Relaxed structures from a DFT study of P substituting for Co at the Σ11 (113)[1-10] symmetric tilt grain boundary in fluorite CoSi2

They can include metastable forms and reference structures, such as a clean host or a free molecule. Learned potentials proposed many of the starting structures, and made any amorphous part.

A periodic cell (Co59PSi120), relaxed in r2SCAN with the first 26 atoms held:
180
Lattice="9.3966 6.233 0 -5.638 6.233 0 0 0 24.167" pbc="T T T"
Si -1.751 3.025 0.036
Si 1.753 2.995 0.038
Si 3.632 9.229 0.038
Si 0.128 9.258 0.036
Si -3.774 4.719 1.103
Si 3.744 4.719 1.103
Si 0.012 4.784 1.135
Si 1.891 11.017 1.135
Si -1.89 6.442 1.382
Si 5.627 6.442 1.382
Si 0.009 0.153 1.489
Si 1.889 6.386 1.489
Si 1.903 6.186 22.574
Si 3.783 12.419 22.574
Si -1.891 6.326 22.694
Si 5.626 6.326 22.694
Co -0.003 2.228 22.853
Co 1.876 8.461 22.853
Si -3.765 4.527 23.04
Si 3.752 4.527 23.04
Si -0.001 4.692 23.037
Si 1.878 10.925 23.037
Co -3.831 6.83 24.094
Co 3.687 6.83 24.094
Co 0.06 6.886 24.142
Co 7.578 6.886 24.142
Co -1.873 4.108 2.028
Co 5.645 4.108 2.028
Co 1.87 4.044 2.051
Co 3.749 10.278 2.051
Si 1.882 1.765 2.285
Si 0.001 8.03 2.282
Si 3.763 7.999 2.286
Si 7.517 8.032 2.282
Si -0.013 3.488 3.283
Si 3.769 3.487 3.268
Si 1.868 9.722 3.285
Si 5.648 9.721 3.27
Co -1.874 7.44 3.446
Co 5.645 7.441 3.449
Co -0.003 1.212 3.479
Co 1.88 7.445 3.478
Si -1.876 5.198 4.048
Si 1.88 5.192 4.042
Si 5.643 5.199 4.047
Si 3.758 11.425 4.043
Si -3.752 6.876 4.713
Si -0.005 6.887 4.733
Si 3.767 6.878 4.715
Si 7.513 6.889 4.74
Co -3.756 4.627 5.243
Co 3.763 4.627 5.241
Co -0.001 4.632 5.251
Co 1.879 10.866 5.254
Si -0.004 2.327 5.547
Si -1.873 8.553 5.536
Si 1.88 8.56 5.544
Si 5.648 8.554 5.54
Si -1.88 4.058 6.431
Si 1.882 4.05 6.416
Si 5.637 4.059 6.428
Si 3.762 10.287 6.421
Co 1.88 1.742 6.714
Co 0.001 7.993 6.748
Co 3.765 7.978 6.718
Co 7.518 7.994 6.761
Si -3.764 5.733 7.236
Si 0.009 5.736 7.237
Si 3.756 5.734 7.23
Si 7.53 5.738 7.238
Si 0.008 1.189 7.942
Si -1.884 7.416 7.931
Si 1.887 7.417 7.926
Si 5.635 7.422 7.943
Co -1.878 5.181 8.494
Co 1.882 5.171 8.487
Co 5.64 5.18 8.498
Co 3.764 11.408 8.5
Si -1.879 2.893 8.73
Si 1.885 2.854 8.661
Si -0.001 9.122 8.715
Si 3.775 9.092 8.663
Si 1.822 10.836 9.645
Si -3.678 4.595 9.68
Si -0.064 4.612 9.66
Si 3.833 4.584 9.657
Co 0.035 2.328 9.996
Co -1.9 8.505 9.982
Co 5.617 8.512 10.008
Co 1.916 8.552 9.971
Si -0.018 0.056 10.481
Si 5.657 6.169 10.549
Si 1.863 6.284 10.463
Si -1.866 6.137 10.594
Co 1.89 4.023 10.755
Co 3.769 10.253 10.765
Si 1.89 1.542 10.939
Si 3.76 7.783 10.948
Si 0.008 7.926 10.912
Si 7.532 7.963 10.951
Co 0.07 5.666 12.01
Si 3.64 3.187 12.065
Si 0.14 3.27 12.112
Co -3.789 5.589 12.083
Co 3.698 5.574 12.115
Co 7.594 5.629 12.057
Si 1.991 9.448 12.064
Si 5.526 9.456 12.113
Si 0.003 7.776 13.137
Si 1.898 1.483 13.201
Si 5.658 6.076 13.242
Si 3.716 7.708 13.213
Si 7.56 7.781 13.178
Si -1.86 6.04 13.475
Si 1.832 6.129 13.567
Si 3.798 12.363 13.556
Co 0.031 2.209 14.127
Co 5.629 8.308 14.113
Co -1.862 8.416 14.117
Co 1.859 8.477 14.133
Si 3.624 4.441 14.242
Si 2.01 10.719 14.227
Si -3.753 4.43 14.373
Si 0.006 4.482 14.387
Si -1.863 2.77 15.345
Si 1.892 2.757 15.381
Si -0.017 8.894 15.358
Si 3.759 8.999 15.363
Co -1.883 5.034 15.539
P 5.631 5.074 15.482
Co 1.917 5.051 15.572
Co 3.736 11.275 15.555
Si 0.031 1.079 16.12
Si -1.9 7.265 16.132
Si 1.876 7.305 16.125
Si 5.641 7.419 16.18
Si -3.756 5.587 16.828
Si -0.007 5.6 16.813
Si 3.63 5.636 16.936
Si 7.654 5.649 16.895
Co 1.884 1.614 17.345
Co 3.774 7.834 17.334
Co 7.509 7.839 17.321
Co -0.004 7.869 17.329
Si -1.886 3.922 17.639
Si 1.858 3.897 17.655
Si 3.786 10.134 17.65
Si 5.625 3.812 17.812
Si -0.003 2.191 18.52
Si -1.898 8.388 18.549
Si 1.898 8.401 18.532
Si 5.648 8.435 18.56
Co -0.007 4.497 18.812
Co 3.769 4.48 18.84
Co 1.864 10.729 18.783
Co -3.759 4.486 18.854
Si -3.767 6.739 19.344
Si -0.001 6.736 19.336
Si 3.756 6.747 19.365
Si 7.524 6.753 19.355
Si -1.875 5.058 20.047
Si 1.867 5.055 20.045
Si 3.75 11.289 20.041
Si 5.648 5.069 20.083
Co -0.005 1.067 20.591
Co -1.877 7.293 20.6
Co 1.879 7.301 20.589
Co 5.64 7.297 20.595
Si 3.761 3.343 20.834
Si -0.012 3.385 20.765
Si 1.873 9.619 20.763
Si 5.645 9.588 20.835
Si 1.946 1.62 21.768
Si -0.076 7.872 21.789
Si 3.829 7.86 21.773
Si 7.439 7.881 21.79
Co 1.851 3.909 22.076
Co -1.855 3.961 22.098
Co 5.663 3.958 22.096
Co 3.726 10.146 22.075

A periodic cell (Co59PSi120), relaxed in r2SCAN with the first 26 atoms held:
180
Lattice="9.3966 6.233 0 -5.638 6.233 0 0 0 24.167" pbc="T T T"
Si -1.751 3.025 0.036
Si 1.753 2.995 0.038
Si 3.632 9.229 0.038
Si 0.128 9.258 0.036
Si -3.774 4.719 1.103
Si 3.744 4.719 1.103
Si 0.012 4.784 1.135
Si 1.891 11.017 1.135
Si -1.89 6.442 1.382
Si 5.627 6.442 1.382
Si 0.009 0.153 1.489
Si 1.889 6.386 1.489
Si 1.903 6.186 22.574
Si 3.783 12.419 22.574
Si -1.891 6.326 22.694
Si 5.626 6.326 22.694
Co -0.003 2.228 22.853
Co 1.876 8.461 22.853
Si -3.765 4.527 23.04
Si 3.752 4.527 23.04
Si -0.001 4.692 23.037
Si 1.878 10.925 23.037
Co -3.831 6.83 24.094
Co 3.687 6.83 24.094
Co 0.06 6.886 24.142
Co 7.578 6.886 24.142
Co -1.873 4.109 2.028
Co 5.644 4.108 2.027
Co 1.868 4.046 2.052
Co 3.749 10.277 2.05
Si 1.881 1.767 2.287
Si -0.004 8.03 2.282
Si 3.758 7.999 2.289
Si 7.514 8.031 2.282
Si -0.016 3.486 3.287
Si 3.766 3.482 3.265
Si 1.867 9.72 3.279
Si 5.646 9.72 3.269
Co -1.878 7.436 3.446
Co -0.004 1.211 3.476
Co 1.872 7.443 3.482
Co 5.64 7.44 3.45
Si 1.869 5.187 4.048
Si 5.634 5.198 4.041
Si 3.757 11.426 4.032
Si -1.883 5.193 4.051
Si -3.757 6.872 4.712
Si -0.016 6.875 4.73
Si 3.762 6.872 4.712
Si 7.512 6.884 4.725
Co -3.759 4.623 5.246
Co 3.753 4.616 5.239
Co -0.014 4.621 5.262
Co 1.873 10.859 5.256
Si -0.006 2.315 5.55
Si -1.891 8.542 5.532
Si 5.646 8.544 5.533
Si 1.861 8.56 5.532
Si -1.894 4.035 6.446
Si 1.871 4.031 6.421
Si 5.633 4.051 6.401
Si 3.756 10.301 6.389
Co 1.874 1.723 6.724
Co 3.748 7.975 6.736
Co -0.02 7.975 6.761
Co 7.518 7.97 6.758
Si 3.764 5.708 7.223
Si 7.536 5.723 7.231
Si -3.765 5.713 7.253
Si -0.035 5.698 7.256
Si 1.876 7.331 7.817
Si -1.916 7.365 7.949
Si 5.657 7.373 7.927
Si 0.007 1.173 7.953
Co -1.903 5.14 8.543
Co 1.876 5.169 8.499
Co 5.629 5.161 8.517
Si 4.027 9.149 8.534
Si -0.202 9.158 8.639
Co 3.79 11.39 8.558
Si 1.869 2.828 8.671
Si -1.892 2.852 8.746
Si -0.077 4.567 9.667
Si 3.809 4.576 9.683
Si 1.83 11.169 9.664
Si -3.724 4.58 9.803
P 1.761 8.534 9.824
Co 0.017 2.29 10.006
Co -1.895 8.478 10.005
Co 5.582 8.473 10.014
Si 1.877 6.196 10.496
Si -1.873 6.105 10.63
Si -5.593 6.2 10.596
Co 3.302 9.816 10.571
Co 1.88 3.963 10.749
Si 5.598 6.095 10.674
Si 7.516 7.897 10.948
Si 1.881 1.545 10.969
Si 3.768 7.627 10.98
Si -0.063 7.855 10.973
Co 7.536 5.634 12.001
Co 0.121 5.704 12.01
Si 0.151 3.24 12.121
Si 3.597 3.225 12.13
Co -3.751 5.607 12.075
Si 5.533 9.481 12.071
Co 3.682 5.582 12.162
Si 1.871 9.579 12.316
Si 1.894 1.473 13.235
Si 3.73 7.732 13.245
Si 0.069 7.778 13.219
Si 7.521 7.773 13.181
Si -1.841 6.054 13.5
Si 5.642 6.067 13.535
Si 3.753 12.326 13.567
Si 1.877 6.103 13.653
Co 0.013 2.193 14.129
Co -1.844 8.39 14.111
Co 5.623 8.413 14.102
Co 1.899 8.446 14.212
Si -3.754 4.477 14.363
Si 0.01 4.468 14.405
Si 3.767 4.461 14.41
Si 1.894 10.73 14.498
Si -1.882 2.767 15.36
Si 1.902 2.755 15.386
Si -0.01 9.009 15.406
Si 3.793 9.013 15.41
Co -1.873 5.044 15.548
Co 1.883 5.025 15.613
Co 5.636 5.058 15.583
Co 3.783 11.293 15.594
Si 0.013 1.072 16.144
Si -1.871 7.29 16.142
Si 5.641 7.303 16.141
Si 1.888 7.28 16.183
Si -3.737 5.599 16.844
Si -0.004 5.603 16.834
Si 7.525 5.622 16.846
Si 3.767 5.599 16.861
Co 7.523 7.868 17.337
Co 1.894 1.619 17.354
Co -0.002 7.854 17.36
Co 3.773 7.856 17.365
Si -1.88 3.934 17.641
Si 1.889 3.916 17.667
Si 5.635 3.93 17.664
Si 3.773 10.164 17.661
Si 0.008 2.196 18.521
Si -1.874 8.424 18.544
Si 1.885 8.431 18.53
Si 5.652 8.426 18.539
Co 0 4.502 18.827
Co 1.886 10.739 18.826
Co -3.748 4.491 18.864
Co 3.764 4.488 18.873
Si -3.761 6.745 19.344
Si 7.527 6.752 19.336
Si 0.009 6.744 19.351
Si 3.757 6.744 19.351
Si 1.876 5.058 20.049
Si 3.76 11.293 20.047
Si -1.869 5.059 20.053
Si 5.651 5.061 20.054
Co 0.002 1.072 20.594
Co -1.876 7.293 20.601
Co 1.882 7.305 20.598
Co 5.646 7.296 20.598
Si 3.765 3.347 20.837
Si -0.006 3.386 20.768
Si 1.875 9.621 20.769
Si 5.646 9.584 20.832
Si 1.951 1.625 21.771
Si -0.078 7.879 21.79
Si 3.834 7.858 21.772
Si 7.441 7.879 21.79
Co 1.85 3.909 22.086
Co -1.854 3.96 22.1
Co 5.663 3.96 22.1
Co 3.73 10.142 22.084

A periodic cell (Co59PSi120), relaxed in r2SCAN with the first 26 atoms held:
180
Lattice="9.3966 6.233 0 -5.638 6.233 0 0 0 24.167" pbc="T T T"
Si -1.751 3.025 0.036
Si 1.753 2.995 0.038
Si 3.632 9.229 0.038
Si 0.128 9.258 0.036
Si -3.774 4.719 1.103
Si 3.744 4.719 1.103
Si 0.012 4.784 1.135
Si 1.891 11.017 1.135
Si -1.89 6.442 1.382
Si 5.627 6.442 1.382
Si 0.009 0.153 1.489
Si 1.889 6.386 1.489
Si 1.903 6.186 22.574
Si 3.783 12.419 22.574
Si -1.891 6.326 22.694
Si 5.626 6.326 22.694
Co -0.003 2.228 22.853
Co 1.876 8.461 22.853
Si -3.765 4.527 23.04
Si 3.752 4.527 23.04
Si -0.001 4.692 23.037
Si 1.878 10.925 23.037
Co -3.831 6.83 24.094
Co 3.687 6.83 24.094
Co 0.06 6.886 24.142
Co 7.578 6.886 24.142
Co 1.87 4.043 2.049
Co -1.873 4.107 2.026
Co 5.644 4.107 2.027
Co 3.749 10.276 2.049
Si 1.881 1.765 2.289
Si -0.003 8.03 2.281
Si 3.762 7.998 2.282
Si 7.517 8.03 2.283
Si -0.013 3.48 3.276
Si 3.768 3.48 3.262
Si 1.868 9.717 3.278
Si 5.646 9.716 3.264
Co -1.876 7.436 3.447
Co 5.642 7.437 3.446
Co -0.002 1.207 3.479
Co 1.876 7.443 3.475
Si -1.885 5.195 4.045
Si 1.876 5.188 4.041
Si 5.643 5.195 4.045
Si 3.758 11.423 4.039
Si -3.753 6.877 4.726
Si -0.007 6.879 4.73
Si 3.764 6.869 4.712
Si 7.51 6.883 4.733
Co -3.764 4.62 5.236
Co -0.007 4.624 5.238
Co 3.76 4.618 5.229
Co 1.883 10.86 5.246
Si -0.007 2.324 5.545
Si -1.885 8.549 5.538
Si 5.645 8.549 5.535
Si 1.878 8.558 5.537
Si -1.887 4.047 6.418
Si 1.878 4.035 6.406
Si 5.636 4.048 6.412
Si 3.76 10.282 6.421
Co 1.87 1.745 6.733
Co -0.005 7.991 6.739
Co 3.764 7.972 6.711
Co 7.516 7.987 6.748
Si -3.781 5.731 7.229
Si -0.012 5.731 7.218
Si 3.763 5.722 7.218
Si 7.539 5.734 7.232
Si 0 1.181 7.946
Si -1.887 7.422 7.932
Si 1.882 7.426 7.896
Si 5.634 7.414 7.943
Co -1.902 5.178 8.462
Co 1.873 5.156 8.45
Co 5.658 5.168 8.462
Co 3.755 11.391 8.507
Si -1.895 2.891 8.723
Si 1.875 2.884 8.716
Si 0.009 9.115 8.719
Si 3.766 9.076 8.663
Si -0.066 4.581 9.616
Si 3.804 4.562 9.617
Si -3.685 4.597 9.685
Si 1.812 10.819 9.66
Co -0.008 2.322 9.975
Co -1.885 8.522 9.963
Co 1.919 8.514 9.999
Co 5.607 8.532 9.99
Si 1.818 6.267 10.298
Si -0.014 0.051 10.498
Si -1.912 6.181 10.537
Si 5.688 6.156 10.531
Co 3.749 10.214 10.758
Si 1.878 1.628 10.91
Si 3.782 7.753 10.945
Si -0.006 7.919 10.929
Si 7.501 7.902 10.935
P 1.906 4.879 12.044
Co -3.857 5.636 12.034
Co 4.012 5.613 12.049
Co 7.611 5.635 12.036
Co -0.17 5.751 11.998
Si 3.86 3.234 12.061
Si 0.074 3.293 12.057
Si 1.997 9.484 12.113
Si 5.514 9.478 12.112
Si 1.872 1.562 13.168
Si 3.791 7.704 13.224
Si -0.025 7.813 13.185
Si 7.536 7.797 13.173
Si -1.919 6.105 13.518
Si 5.71 6.079 13.561
Si 3.762 12.381 13.574
Si 1.834 6.187 13.82
Co 0.007 2.259 14.119
Co 1.894 8.414 14.123
Co 5.648 8.425 14.13
Co -1.897 8.453 14.128
Si -3.761 4.492 14.362
Si 1.896 10.719 14.376
Si -0.062 4.493 14.492
Si 3.812 4.479 14.493
Si -1.887 2.795 15.372
Si 1.879 2.784 15.385
Si 0.01 9.016 15.379
Si 3.773 9.017 15.376
Co -1.924 5.083 15.587
Co 5.685 5.057 15.61
Co 3.764 11.298 15.564
Co 1.875 5.055 15.652
Si 0.005 1.089 16.117
Si -1.886 7.323 16.142
Si 5.646 7.309 16.148
Si 1.885 7.328 16.198
Si 7.544 5.63 16.841
Si -3.776 5.615 16.86
Si -0.028 5.627 16.86
Si 3.783 5.611 16.88
Co 7.53 7.88 17.34
Co 1.874 1.632 17.352
Co -0.007 7.878 17.352
Co 3.77 7.872 17.356
Si 3.768 10.175 17.645
Si -1.894 3.946 17.655
Si 1.884 3.924 17.683
Si 5.641 3.939 17.672
Si 0.001 2.206 18.53
Si -1.884 8.431 18.54
Si 1.883 8.442 18.533
Si 5.651 8.432 18.536
Co -0.007 4.509 18.837
Co 1.891 10.748 18.829
Co -3.762 4.495 18.87
Co 3.763 4.492 18.88
Si -3.765 6.753 19.342
Si 0.005 6.754 19.343
Si 3.756 6.751 19.344
Si 7.526 6.76 19.335
Si -1.878 5.063 20.056
Si 1.873 5.064 20.052
Si 5.652 5.064 20.055
Si 3.758 11.297 20.053
Co 0 1.075 20.596
Co -1.877 7.297 20.599
Co 1.88 7.31 20.595
Co 5.643 7.298 20.596
Si 3.765 3.349 20.839
Si -0.009 3.388 20.773
Si 1.875 9.627 20.771
Si 5.643 9.585 20.834
Si 1.952 1.626 21.772
Si -0.08 7.881 21.791
Si 3.833 7.86 21.773
Si 7.438 7.881 21.79
Co 1.85 3.91 22.087
Co -1.855 3.961 22.102
Co 5.664 3.962 22.101
Co 3.729 10.142 22.087

A slab (Co59PSi120, net moment 1.2 μB), relaxed in r2SCAN with the first 26 atoms held:
180
Lattice="9.3966 6.233 0 -5.638 6.233 0 0 0 36.9" pbc="T T F"
Si 1.898 6.158 16.86
Si 3.777 12.391 16.86
Si -1.894 6.297 16.988
Si 5.623 6.297 16.988
Co -0.006 2.196 17.152
Co 1.874 8.429 17.152
Si -3.769 4.502 17.34
Si 3.748 4.502 17.34
Si -0.004 4.662 17.339
Si 1.875 10.895 17.339
Co -3.834 6.801 18.39
Co 3.683 6.801 18.39
Co 0.057 6.857 18.439
Co 7.574 6.857 18.439
Si -1.757 2.994 18.504
Si 1.75 2.966 18.503
Si 0.123 9.226 18.504
Si 3.63 9.199 18.503
Si -3.775 4.689 19.567
Si 3.742 4.689 19.567
Si 0.009 4.753 19.599
Si 1.889 10.986 19.599
Si -1.894 6.41 19.857
Si 5.624 6.41 19.857
Si 0.006 0.122 19.954
Si 1.886 6.355 19.954
Si -0.004 3.382 6.405
Si 1.896 9.3 6.388
P 7.551 5.495 6.642
Co 0.027 5.611 6.854
Si 1.794 1.864 7.216
Si 0.083 7.901 7.234
Si 7.526 8.195 7.17
Si 3.674 7.922 7.28
Si -1.805 6.127 7.994
Si 5.655 6.144 7.961
Si 1.898 6.226 7.97
Si 3.821 12.382 8.006
Co -1.921 8.384 8.246
Co 5.632 8.37 8.277
Co -0.04 2.129 8.445
Co 1.883 8.48 8.573
Si -3.781 4.391 8.696
Si 3.758 4.384 8.696
Si 0.01 4.418 8.764
Si 1.9 10.679 8.841
Si -1.912 2.721 9.622
Si 1.875 2.718 9.61
Si -0.078 8.945 9.587
Si 3.825 8.964 9.626
Co -1.919 5 9.928
Co 1.918 4.99 9.92
Co 5.625 5.008 9.896
Co 3.774 11.238 9.959
Si -1.906 7.28 10.331
Si -0.005 1.033 10.428
Si 1.878 7.23 10.437
Si 5.635 7.281 10.361
Si -0.006 5.569 11.109
Si -3.762 5.569 11.174
Si 3.77 5.566 11.159
Si 7.508 5.581 11.152
Co 1.891 1.599 11.611
Co -0.037 7.818 11.59
Co 3.776 7.823 11.617
Co 7.493 7.822 11.611
Si 5.623 3.876 11.947
Si -1.896 3.875 11.965
Si 1.891 3.881 11.954
Si 3.771 10.107 11.976
Si -0.007 2.162 12.796
Si -1.884 8.393 12.826
Si 1.863 8.391 12.79
Si 5.637 8.394 12.831
Co -0.004 4.469 13.107
Co 1.871 10.696 13.124
Co -3.758 4.453 13.183
Co 3.758 4.454 13.169
Si -3.765 6.718 13.613
Si -0.001 6.718 13.606
Si 3.75 6.713 13.618
Si 7.519 6.716 13.619
Si -1.872 5.029 14.346
Si 1.867 5.025 14.336
Si 5.64 5.024 14.344
Si 3.745 11.263 14.342
Co -0.004 1.048 14.877
Co -1.88 7.263 14.887
Co 1.872 7.278 14.875
Co 5.636 7.261 14.886
Si 3.76 3.317 15.13
Si -0.009 3.358 15.057
Si 5.642 9.546 15.138
Si 1.869 9.585 15.063
Si 1.947 1.595 16.058
Si 3.823 7.827 16.057
Si 7.436 7.849 16.077
Si -0.081 7.851 16.072
Co -1.855 3.929 16.398
Co 1.845 3.88 16.38
Co 5.66 3.929 16.399
Co 3.725 10.113 16.382
Co 1.869 4.016 20.518
Co -1.876 4.079 20.499
Co 5.641 4.078 20.499
Co 3.748 10.248 20.518
Si 1.879 1.738 20.759
Si -0.006 8 20.757
Si 3.758 7.971 20.759
Si 7.511 8 20.758
Si -0.013 3.453 21.745
Si 3.764 3.459 21.745
Si 1.866 9.686 21.746
Si 5.644 9.692 21.744
Co -0.004 1.18 21.95
Co -1.882 7.415 21.93
Co 1.875 7.413 21.95
Co 5.636 7.415 21.93
Si -1.888 5.171 22.521
Si 1.877 5.164 22.509
Si 5.63 5.171 22.52
Si 3.756 11.397 22.509
Si -3.758 6.849 23.203
Si 3.76 6.849 23.203
Si -0.007 6.861 23.221
Si 7.511 6.861 23.22
Co -3.765 4.593 23.724
Co -0.001 4.601 23.704
Co 3.752 4.593 23.724
Co 1.878 10.835 23.704
Si -0.01 2.302 24.013
Si -1.891 8.521 24.03
Si 1.869 8.535 24.013
Si 5.626 8.521 24.029
Si -1.874 4.027 24.89
Si 1.869 4.01 24.887
Si 5.643 4.027 24.89
Si 3.748 10.242 24.887
Co 1.843 1.705 25.225
Co 3.723 7.938 25.224
Co 0.012 7.976 25.238
Co 7.529 7.976 25.238
Si -3.77 5.705 25.711
Si 0.033 5.728 25.675
Si 3.747 5.705 25.711
Si 7.55 5.729 25.675
Si -1.886 7.408 26.418
Si 5.631 7.408 26.418
Si -0.024 1.167 26.505
Si 1.855 7.4 26.505
Co 1.842 5.126 26.947
Co -1.815 5.177 26.903
Co 5.702 5.177 26.904
Co 3.72 11.359 26.946
Si 1.808 2.824 27.176
Si -1.876 2.876 27.232
Si 0.004 9.108 27.232
Si 3.688 9.057 27.175
Si -3.681 4.613 28.012
Si 3.836 4.613 28.012
Si -0.068 4.551 28.167
Si 1.812 10.784 28.167
Co -1.944 8.599 28.337
Co 5.573 8.599 28.337
Co -0.043 2.299 28.575
Co 1.837 8.532 28.575
Si 0.011 0.06 28.933
Si -1.862 6.331 28.938
Si 1.889 6.294 28.934
Si 5.655 6.331 28.938
Co 1.913 3.967 29.23
Co 3.792 10.2 29.229
Si 1.911 1.694 29.65
Si -0.124 8.046 29.569
Si 7.393 8.047 29.569
Si 3.79 7.928 29.65
Co -3.761 5.687 29.964
Co 3.756 5.688 29.964
Si 3.923 3.505 30.415
Si 5.801 9.738 30.415

A slab (Co59PSi120, net moment 1.2 μB), relaxed in r2SCAN with the first 26 atoms held:
180
Lattice="9.3966 6.233 0 -5.638 6.233 0 0 0 36.9" pbc="T T F"
Si 1.898 6.158 16.86
Si 3.777 12.391 16.86
Si -1.894 6.297 16.988
Si 5.623 6.297 16.988
Co -0.006 2.196 17.152
Co 1.874 8.429 17.152
Si -3.769 4.502 17.34
Si 3.748 4.502 17.34
Si -0.004 4.662 17.339
Si 1.875 10.895 17.339
Co -3.834 6.801 18.39
Co 3.683 6.801 18.39
Co 0.057 6.857 18.439
Co 7.574 6.857 18.439
Si -1.757 2.994 18.504
Si 1.75 2.966 18.503
Si 0.123 9.226 18.504
Si 3.63 9.199 18.503
Si -3.775 4.689 19.567
Si 3.742 4.689 19.567
Si 0.009 4.753 19.599
Si 1.889 10.986 19.599
Si -1.894 6.41 19.857
Si 5.624 6.41 19.857
Si 0.006 0.122 19.954
Si 1.886 6.355 19.954
Si -0.211 3.545 6.525
Si 1.951 9.542 6.46
P 3.831 3.188 6.655
Co 7.568 5.592 6.828
Co -0.058 5.73 6.893
Si 0.068 8.029 7
Si 7.593 7.877 7.217
Si 3.654 7.958 7.305
Si 2.343 1.743 7.569
Si -2.006 6.018 7.882
Si 1.887 6.212 7.917
Si 5.727 6.187 7.969
Si 3.744 12.368 8.012
Co 0.225 2.144 8.278
Co 5.642 8.409 8.33
Co 1.776 8.457 8.549
Si 3.747 4.478 8.553
Si -3.783 4.423 8.717
Si 0.026 4.483 8.772
Si 1.889 10.703 8.762
Si -1.828 2.735 9.538
Si 3.752 8.973 9.614
Si 1.884 2.758 9.721
Si -0.052 8.951 9.661
Co -1.876 5.031 9.937
Co 1.963 4.978 9.894
Co 5.534 4.966 9.869
Co 3.75 11.256 9.98
Si 5.63 7.274 10.342
Si 0.011 1.056 10.376
Si 1.88 7.24 10.425
Si -1.915 7.281 10.352
Si 0.028 5.56 11.128
Si 7.463 5.579 11.114
Si -3.761 5.56 11.17
Si 3.761 5.599 11.201
Co 1.882 1.601 11.627
Co -0.037 7.802 11.614
Co 3.776 7.835 11.616
Co 7.51 7.835 11.55
Si -1.898 3.884 11.952
Si 1.887 3.901 11.983
Si 5.622 3.877 11.958
Si 3.777 10.109 11.979
Si -0.016 2.16 12.796
Si -1.886 8.382 12.847
Si 1.867 8.393 12.791
Si 5.653 8.395 12.809
Co -0.003 4.467 13.118
Co 1.868 10.702 13.104
Co -3.758 4.451 13.184
Co 3.76 4.453 13.18
Si -3.767 6.712 13.619
Si -0.008 6.714 13.63
Si 3.757 6.721 13.619
Si 7.522 6.726 13.584
Si -1.871 5.026 14.348
Si 1.869 5.029 14.347
Si 3.739 11.26 14.339
Si 5.645 5.028 14.35
Co -0.008 1.047 14.875
Co -1.885 7.263 14.898
Co 1.871 7.28 14.869
Co 5.646 7.262 14.872
Si 3.762 3.313 15.137
Si -0.01 3.353 15.061
Si 5.64 9.545 15.134
Si 1.87 9.591 15.057
Si 1.941 1.594 16.062
Si 3.828 7.829 16.051
Si 7.436 7.849 16.073
Si -0.081 7.851 16.078
Co -1.857 3.928 16.4
Co 1.845 3.881 16.382
Co 5.662 3.929 16.398
Co 3.725 10.113 16.382
Co 1.869 4.015 20.517
Co -1.876 4.079 20.499
Co 5.641 4.078 20.499
Co 3.748 10.249 20.518
Si 1.878 1.737 20.759
Si -0.006 8 20.758
Si 3.758 7.971 20.759
Si 7.511 8 20.757
Si -0.013 3.453 21.746
Si 3.764 3.459 21.744
Si 1.866 9.687 21.746
Si 5.643 9.692 21.744
Co -0.004 1.18 21.95
Co -1.881 7.415 21.93
Co 1.876 7.413 21.95
Co 5.636 7.415 21.931
Si -1.888 5.171 22.521
Si 1.877 5.164 22.509
Si 5.63 5.171 22.52
Si 3.756 11.397 22.509
Si -3.758 6.849 23.203
Si 3.76 6.849 23.203
Si -0.006 6.861 23.221
Si 7.51 6.861 23.221
Co -3.765 4.593 23.724
Co -0.001 4.602 23.704
Co 3.752 4.593 23.724
Co 1.878 10.835 23.704
Si -0.01 2.302 24.013
Si -1.891 8.521 24.03
Si 1.87 8.535 24.013
Si 5.626 8.521 24.03
Si -1.874 4.028 24.89
Si 1.869 4.009 24.887
Si 5.643 4.028 24.89
Si 3.748 10.243 24.887
Co 1.844 1.705 25.224
Co 3.723 7.938 25.224
Co 0.012 7.976 25.238
Co 7.529 7.976 25.238
Si -3.77 5.705 25.711
Si 0.033 5.729 25.675
Si 3.747 5.705 25.711
Si 7.55 5.729 25.675
Si -1.886 7.408 26.418
Si 5.632 7.408 26.418
Si -0.024 1.167 26.505
Si 1.855 7.4 26.505
Co 1.842 5.126 26.947
Co -1.815 5.177 26.904
Co 5.702 5.177 26.904
Co 3.721 11.359 26.947
Si 1.809 2.824 27.175
Si -1.876 2.875 27.232
Si 0.004 9.108 27.232
Si 3.688 9.057 27.175
Si -3.681 4.613 28.012
Si 3.836 4.613 28.012
Si -0.068 4.551 28.167
Si 1.812 10.784 28.167
Co -1.944 8.6 28.337
Co 5.573 8.599 28.337
Co -0.042 2.299 28.575
Co 1.837 8.532 28.575
Si 0.01 0.061 28.933
Si -1.862 6.331 28.938
Si 1.89 6.294 28.933
Si 5.656 6.331 28.938
Co 1.913 3.968 29.23
Co 3.792 10.2 29.229
Si 3.79 7.928 29.65
Si -0.124 8.047 29.57
Si 7.393 8.047 29.569
Si 1.911 1.695 29.65
Co -3.762 5.688 29.964
Co 3.756 5.688 29.964
Si 3.923 3.505 30.415
Si 5.802 9.739 30.415
